Relaxed structures from a DFT study of a Ga dangling bond (backed by three N) near the interface of SiO2 on the polar faces of GaN

They can include metastable forms and reference structures, such as a clean host or a free molecule. Learned potentials proposed many of the starting structures, and made any amorphous part.

A periodic cell (Ga158H11N150O146Si66, charge -1), relaxed in HSE06:
531
Lattice="11.0371 11.4701 0 -11.9201 11.4701 0 0.483 -0.349 25.1699" pbc="T T T"
N -9.174 8.862 0.442
N 2.304 8.863 0.444
N -3.02 7.219 0.513
N -3.461 18.689 0.511
N -6.887 11.128 0.612
N 4.593 11.127 0.617
N -2.099 4.197 0.704
N 3.223 5.745 0.718
N 0.119 6.493 0.723
N -6.067 8.024 0.697
N 5.411 8.024 0.695
N -2.539 15.667 0.704
N -5.673 16.363 0.746
N 2.782 17.215 0.723
N -0.322 17.963 0.725
N -0.769 9.578 0.831
N -10.03 11.944 0.847
N 5.806 16.362 0.751
N -1.21 21.048 0.829
N -1.168 1.202 0.91
N 1.008 3.481 0.85
N -3.76 10.366 0.853
N 7.718 10.365 0.854
N 1.448 11.943 0.856
N -1.609 12.672 0.913
N -4.724 13.408 0.903
N 6.754 13.407 0.907
N 0.568 14.95 0.857
N -7.811 14.202 0.965
N 3.668 14.202 0.974
Ga -7.406 9.362 1.226
Ga 4.073 9.36 1.229
Ga -3.466 5.447 1.27
Ga 1.881 7.074 1.271
Ga -1.224 7.749 1.262
Ga -4.28 8.559 1.333
Ga 7.198 8.559 1.333
Ga -10.45 10.102 1.319
Ga 1.029 10.1 1.325
Ga -3.908 16.916 1.268
Ga 1.44 18.545 1.272
Ga -1.665 19.219 1.261
Ga -2.504 2.446 1.443
Ga 2.763 4.006 1.437
Ga -0.356 4.752 1.368
Ga 4.997 6.214 1.375
Ga -5.164 11.597 1.394
Ga 6.316 11.596 1.398
Ga -8.203 12.366 1.361
Ga 3.276 12.365 1.366
Ga -2.945 13.916 1.443
Ga 2.322 15.477 1.443
Ga -0.798 16.222 1.37
Ga 4.556 17.684 1.379
Ga 0.562 1.716 1.5
Ga -2.025 10.902 1.5
Ga 9.454 10.902 1.498
Ga 0.121 13.185 1.506
Ga -6.043 14.668 1.527
Ga 5.437 14.668 1.533
N 1.896 7.057 3.248
N -1.231 7.785 3.245
N -7.39 9.327 3.221
N 4.089 9.326 3.224
N -1.672 19.255 3.245
N -0.335 4.734 3.319
N -3.422 5.506 3.256
N -6.494 6.266 3.316
N 4.984 6.266 3.311
N -4.291 8.545 3.282
N 7.187 8.545 3.281
N -10.459 10.079 3.277
N 1.02 10.079 3.283
N -5.171 11.6 3.348
N -8.244 12.37 3.332
N 3.235 12.369 3.339
N -0.776 16.203 3.323
N -3.863 16.976 3.254
N 1.455 18.526 3.251
N 0.58 1.687 3.416
N -2.53 2.448 3.39
N 2.764 3.988 3.364
N -2.064 10.855 3.419
N 9.415 10.855 3.417
N 6.308 11.6 3.352
N 0.139 13.156 3.423
N -2.971 13.918 3.39
N -6.055 14.671 3.436
N 5.424 14.671 3.443
N 2.323 15.457 3.373
Ga 0.119 6.532 3.907
Ga -2.974 7.27 3.941
Ga -6.068 8.059 3.927
Ga 5.411 8.056 3.928
Ga -9.133 8.826 3.933
Ga 2.346 8.823 3.936
Ga -0.324 18.003 3.907
Ga -3.416 18.74 3.94
Ga -1.18 21.02 3.948
Ga -1.192 1.18 4.026
Ga 0.998 3.483 3.998
Ga -2.106 4.25 3.966
Ga -5.164 5.007 3.985
Ga 3.213 5.779 3.95
Ga -0.739 9.549 3.951
Ga -3.846 10.324 3.976
Ga 7.634 10.323 3.976
Ga -6.938 11.089 3.963
Ga 4.542 11.086 3.968
Ga -10.012 11.856 3.965
Ga 1.467 11.854 3.971
Ga -1.635 12.649 4.028
Ga -4.733 13.381 4.012
Ga 6.748 13.38 4.016
Ga -7.84 14.16 4.004
Ga 3.64 14.159 4.008
Ga 0.555 14.953 4.001
Ga -2.549 15.721 3.966
Ga -5.608 16.477 3.981
Ga 2.772 17.25 3.952
N 0.996 3.467 5.921
N -2.111 4.248 5.911
N -5.175 5.007 5.928
N 3.227 5.768 5.888
N 0.125 6.528 5.871
N -2.975 7.28 5.899
N -6.055 8.054 5.895
N 5.423 8.052 5.894
N -9.129 8.831 5.89
N 2.349 8.83 5.893
N -0.733 9.56 5.899
N -3.846 10.326 5.926
N 7.634 10.325 5.926
N -6.935 11.092 5.92
N 4.544 11.092 5.926
N -10.029 11.853 5.91
N 1.452 11.853 5.92
N -4.748 13.389 5.941
N 6.732 13.389 5.947
N -7.846 14.168 5.945
N 0.554 14.936 5.929
N -2.551 15.719 5.912
N -5.618 16.478 5.921
N 2.786 17.237 5.895
N -0.317 17.996 5.875
N -3.417 18.75 5.898
N -1.175 21.03 5.897
N -1.636 12.637 5.97
N 9.842 12.637 5.966
N 3.635 14.167 5.954
Ga -0.331 4.735 6.531
Ga 1.906 7.037 6.511
Ga -1.208 7.792 6.539
Ga -2.066 10.821 6.547
Ga 9.414 10.824 6.548
Ga -2.985 13.926 6.538
Ga 8.5 13.926 6.542
Ga -0.776 16.205 6.531
Ga 1.463 18.512 6.504
Ga -1.653 19.265 6.537
Ga 0.595 1.678 6.567
Ga 2.748 4 6.562
Ga -3.424 5.511 6.595
Ga 4.978 6.272 6.578
Ga -4.292 8.55 6.571
Ga 7.185 8.548 6.572
Ga -7.368 9.316 6.575
Ga 4.11 9.31 6.577
Ga 1.014 10.08 6.577
Ga -5.169 11.603 6.57
Ga 6.314 11.601 6.57
Ga -8.273 12.368 6.553
Ga 3.208 12.364 6.558
Ga 0.151 13.145 6.567
Ga -6.066 14.692 6.555
Ga 5.417 14.69 6.558
Ga 2.307 15.468 6.557
Ga -3.872 16.983 6.593
Ga 4.541 17.746 6.573
Ga 0.572 21.556 6.573
N 1.926 7.04 8.432
N 1.485 18.512 8.429
N 0.607 1.666 8.511
N 2.717 4.012 8.487
N -0.341 4.718 8.462
N 4.985 6.267 8.533
N -1.219 7.798 8.488
N -4.284 8.556 8.532
N 7.196 8.554 8.532
N -7.353 9.315 8.546
N 4.126 9.312 8.546
N 1.014 10.089 8.547
N -2.047 10.809 8.493
N 9.434 10.81 8.493
N -5.161 11.608 8.521
N 6.323 11.607 8.522
N -8.284 12.366 8.492
N 3.2 12.369 8.505
N 0.164 13.136 8.52
N -3 13.923 8.461
N 8.482 13.923 8.466
N -6.074 14.702 8.49
N 5.403 14.697 8.502
N 2.276 15.478 8.495
N -0.78 16.183 8.471
N 4.546 17.741 8.533
N -1.659 19.266 8.488
N 0.572 21.556 8.541
N -3.447 5.508 8.554
N -3.887 16.979 8.551
Ga 0.158 6.515 9.001
Ga -1.655 12.642 9.01
Ga 9.836 12.644 9.021
Ga -0.285 17.989 8.998
Ga -2.099 4.221 9.133
Ga 2.332 8.785 9.143
Ga -6.942 11.14 9.129
Ga 4.546 11.127 9.122
Ga -4.764 13.422 9.129
Ga 6.727 13.416 9.13
Ga -7.876 14.2 9.072
Ga 3.609 14.195 9.059
Ga -2.551 15.69 9.126
Ga 1.889 20.265 9.136
Ga 0.984 3.463 9.205
Ga 3.209 5.757 9.218
Ga -2.968 7.283 9.197
Ga -6.02 8.026 9.204
Ga 5.458 8.015 9.209
Ga -0.732 9.54 9.206
Ga -3.811 10.343 9.165
Ga 7.675 10.338 9.166
Ga -10.016 11.865 9.223
Ga 1.464 11.86 9.224
Ga 0.533 14.928 9.183
Ga -5.661 16.453 9.241
Ga 5.824 16.454 9.24
Ga 2.772 17.241 9.174
Ga -3.412 18.751 9.197
Ga -1.173 21.013 9.203
N 0.213 6.521 10.863
N 9.797 12.644 10.896
N -1.686 12.653 10.885
N -7.916 14.215 10.932
N 3.546 14.225 10.942
N -0.221 17.986 10.862
N -2.134 4.21 11.068
N 3.228 5.781 11.124
N 2.369 8.812 11.085
N -3.744 10.372 11.11
N 7.742 10.365 11.11
N -6.955 11.148 11.107
N 4.535 11.148 11.101
N -4.789 13.43 11.071
N 6.685 13.423 11.075
N -2.562 15.676 11.062
N 2.784 17.231 11.095
N 1.931 20.263 11.081
N 0.869 3.425 11.184
N -2.975 7.273 11.171
N -5.998 8.049 11.222
N 5.492 8.055 11.221
N -0.692 9.487 11.244
N 0.456 14.897 11.202
N -5.697 16.43 11.245
N -3.409 18.739 11.174
N -1.129 20.948 11.238
N -10.002 11.86 11.264
N 1.486 11.876 11.277
N 5.77 16.425 11.251
Ga -7.354 9.343 11.461
Ga 4.128 9.332 11.459
Ga -0.364 4.833 11.603
Ga -0.818 16.31 11.598
Ga 0.452 1.596 11.692
Ga -1.132 7.59 11.662
Ga -1.944 10.908 11.665
Ga 9.542 10.904 11.677
Ga -5.137 11.64 11.688
Ga 6.36 11.626 11.691
Ga -8.195 12.541 11.735
Ga 3.304 12.511 11.719
Ga -0.008 13.041 11.691
Ga -3.002 13.884 11.654
Ga 8.491 13.882 11.655
Ga -6.22 14.593 11.707
Ga 5.28 14.585 11.715
Ga -1.572 19.066 11.655
Ga -3.461 5.449 11.766
Ga 1.895 6.987 11.781
Ga 2.274 15.465 11.78
Ga -3.905 16.917 11.766
Ga 1.451 18.468 11.772
Ga -4.211 8.624 11.877
Ga 7.268 8.62 11.88
Ga 1.095 10.029 11.915
Ga 0.653 21.504 11.907
Ga 4.896 6.254 11.958
Ga 4.469 17.738 11.953
Ga 2.699 3.946 12.122
O -0.865 6.045 13.049
O -1.283 17.504 13.056
O -0.957 11.805 13.171
O 10.485 11.757 13.189
O -7 13.503 13.202
O 4.439 13.526 13.202
H 1.619 7.033 13.287
H 2.28 15.398 13.311
H 1.239 18.397 13.287
O -5.264 11.316 13.43
O 6.196 11.308 13.432
O -2.959 13.476 13.421
O 8.497 13.457 13.419
O -3.306 5.319 13.56
O -3.725 16.769 13.556
O -4.074 8.951 13.67
O 7.418 8.961 13.671
O -9.991 9.752 13.651
O 1.475 9.792 13.667
O 4.827 6.436 13.788
O 4.335 17.855 13.781
Si -1.882 5.581 14.237
Si -2.088 12.404 14.238
Si 9.373 12.393 14.245
Si -2.309 17.045 14.241
Si -4.398 10.37 14.386
Si 7.067 10.368 14.395
O -2.972 11.129 14.73
O 8.471 11.144 14.773
Si -6.968 13.893 14.794
Si 4.513 13.889 14.805
O 3.153 8.083 14.933
Si -9.099 9.482 14.946
O -5.865 15.1 14.893
O 5.608 15.102 14.889
O 2.695 19.526 14.946
O -1.354 4.254 14.967
Si 2.376 9.497 14.95
O -7.925 10.611 14.971
O 3.533 10.644 14.985
O -1.773 15.726 14.982
Si 3.934 6.678 15.106
Si 3.48 18.128 15.121
O 2.82 5.488 15.26
O -1.866 6.822 15.28
O -8.417 14.384 15.31
O 3.062 14.369 15.331
O 2.374 16.936 15.319
O -2.302 18.291 15.276
O -0.894 1.683 15.448
O -1.334 13.148 15.46
O 0.97 3.514 15.684
O 6.093 10.236 15.699
O -5.362 10.255 15.699
O -6.517 12.666 15.738
O 4.983 12.665 15.736
O 0.537 14.959 15.698
Si -0.591 3.205 15.921
Si 2.488 4.034 15.878
Si -1.03 14.667 15.94
Si 2.049 15.477 15.93
O -4.111 5.823 16.048
Si -6.735 11.075 15.97
Si 4.737 11.078 15.979
O -4.551 17.295 16.04
Si -5.146 15.77 16.176
Si 6.332 15.768 16.176
O 1.515 9.565 16.305
O 1.071 21.043 16.294
Si -2.963 6.928 16.445
Si -3.404 18.398 16.44
O -6.695 6.755 16.535
O 4.774 6.76 16.537
O -3.299 8.503 16.675
O 8.181 8.502 16.672
O 7.454 14.747 16.714
O -4.017 14.755 16.716
O -0.992 9.855 16.864
O -1.436 21.329 16.861
O -6.287 15.901 17.322
O 5.185 15.894 17.317
O -1.134 3.334 17.463
O 2.635 4.159 17.466
Si -2.467 9.635 17.497
Si 0.482 9.582 17.511
Si 9.008 9.636 17.495
O -7.219 10.786 17.487
O 4.255 10.806 17.498
O -1.573 14.798 17.479
O 2.189 15.571 17.515
Si 0.039 21.054 17.504
O -3.374 10.959 17.693
O 8.092 10.953 17.696
Si 5.269 5.923 17.854
O -2.366 6.453 17.87
Si 4.829 17.387 17.856
O -2.806 17.92 17.865
Si -2.657 3.187 18.047
Si -3.102 14.66 18.054
O 0.523 8.16 18.309
O 0.083 19.63 18.298
O -10.585 10.785 18.527
O 0.893 10.787 18.531
O -4.879 6.41 18.693
O 6.602 6.421 18.687
O -3.354 13.278 18.834
O 8.134 13.275 18.828
Si 2.749 4.86 18.891
O 4.067 5.81 18.924
Si 2.305 16.323 18.917
O 3.621 17.274 18.919
O -2.107 9.189 19.018
O 9.374 9.191 19.015
Si -7.036 11.269 19.017
Si 4.441 11.284 19.03
Si -3.912 11.775 19.001
Si 7.567 11.776 19.003
O -3.117 4.346 19.094
Si -3.344 5.952 19.062
O -3.56 15.821 19.099
Si -3.787 17.428 19.058
O 1.461 5.791 19.202
O -5.498 11.725 19.166
O 5.98 11.738 19.176
O 1.015 17.26 19.196
O -7.929 12.6 19.269
O 3.551 12.617 19.285
Si 0.991 7.287 19.593
Si 0.546 18.758 19.586
O 2.899 3.628 19.906
O -7.452 10.026 20
O 4.024 10.038 20.008
O 2.455 15.113 19.957
Si -10.726 11.316 20.056
Si 0.75 11.319 20.06
O 2.267 8.032 20.242
O 1.825 19.497 20.235
O 1.653 1.381 20.28
O -3.324 11.074 20.345
O 8.156 11.075 20.346
O 1.207 12.855 20.285
Si -8.79 13.552 20.265
Si 2.684 13.557 20.288
Si -2.046 10.096 20.363
Si 9.434 10.098 20.361
O -3.32 18.084 20.45
O -2.877 6.608 20.453
O -0.783 11.091 20.491
O 10.698 11.091 20.488
O -0.248 7.123 20.649
O -0.692 18.596 20.642
Si -8.609 9.355 20.932
Si 2.869 9.362 20.938
O -9.799 10.441 21.039
O 1.678 10.447 21.045
Si -1.711 7.354 21.293
Si -2.153 18.827 21.29
O -1.998 8.94 21.474
O -2.438 20.412 21.473
O -7.953 13.66 21.642
O 3.517 13.656 21.665
O -6.573 11.515 22.35
O 4.909 11.516 22.355
O -8.235 8.915 22.456
O 3.244 8.923 22.463
O -1.829 6.758 22.82
Si -7.092 12.957 22.796
Si 4.387 12.954 22.81
O -2.271 18.229 22.816
O -5.753 8.968 23.425
O 5.729 8.967 23.423
O 4.933 4.502 23.499
O -0.418 4.609 23.549
O 1.135 7.652 23.524
O 4.492 15.97 23.503
O -0.859 16.08 23.549
O 0.693 19.122 23.523
O -1.685 2.244 23.619
O -3.112 4.419 23.642
O 2.338 5.052 23.563
O -5.885 13.727 23.56
O -2.123 13.714 23.619
O 5.594 13.726 23.574
O -3.552 15.888 23.64
O 1.897 16.52 23.569
O 1.118 1.179 23.739
O -4.504 6.575 23.663
O 6.976 6.574 23.661
O 0.681 12.653 23.746
O 4.276 6.926 23.815
O -3.16 8.644 23.836
O 8.319 8.644 23.835
Si 2.304 8.702 23.787
Ga -5.877 10.709 23.792
O -1.572 10.659 23.841
Ga 5.603 10.706 23.796
O 9.906 10.658 23.84
O -4.132 11.227 23.82
O 7.347 11.228 23.823
O 3.835 18.395 23.818
Si 1.864 20.171 23.782
Ga 0.774 5.903 23.935
Si -2.95 7.06 23.945
O -9.803 10.206 23.871
O 1.669 10.205 23.878
O -8.23 12.53 23.939
Ga 0.333 17.373 23.937
Si -3.391 18.53 23.942
O 3.255 12.52 23.955
Ga -5.314 15.484 23.965
Ga 6.165 15.484 23.971
Ga -0.625 0.898 24.108
Si -1.683 3.779 24.052
Si 3.784 5.396 24.094
Si -5.74 7.567 24.1
Si 5.739 7.567 24.099
Ga -1.064 12.369 24.111
Si -2.123 15.249 24.052
Si 3.344 16.864 24.098
Si -3.035 10.174 24.258
Si 8.444 10.174 24.258
Si -9.601 11.755 24.26
Si 1.878 11.752 24.27
H 1.5 3.077 24.999
H -0.341 9.35 24.987
H -4.267 13.022 25.049
H 1.061 14.545 25.006
H -0.785 20.819 24.984
H 7.207 13.022 25.053
H -7.251 13.867 25.121
H 4.23 13.868 25.13
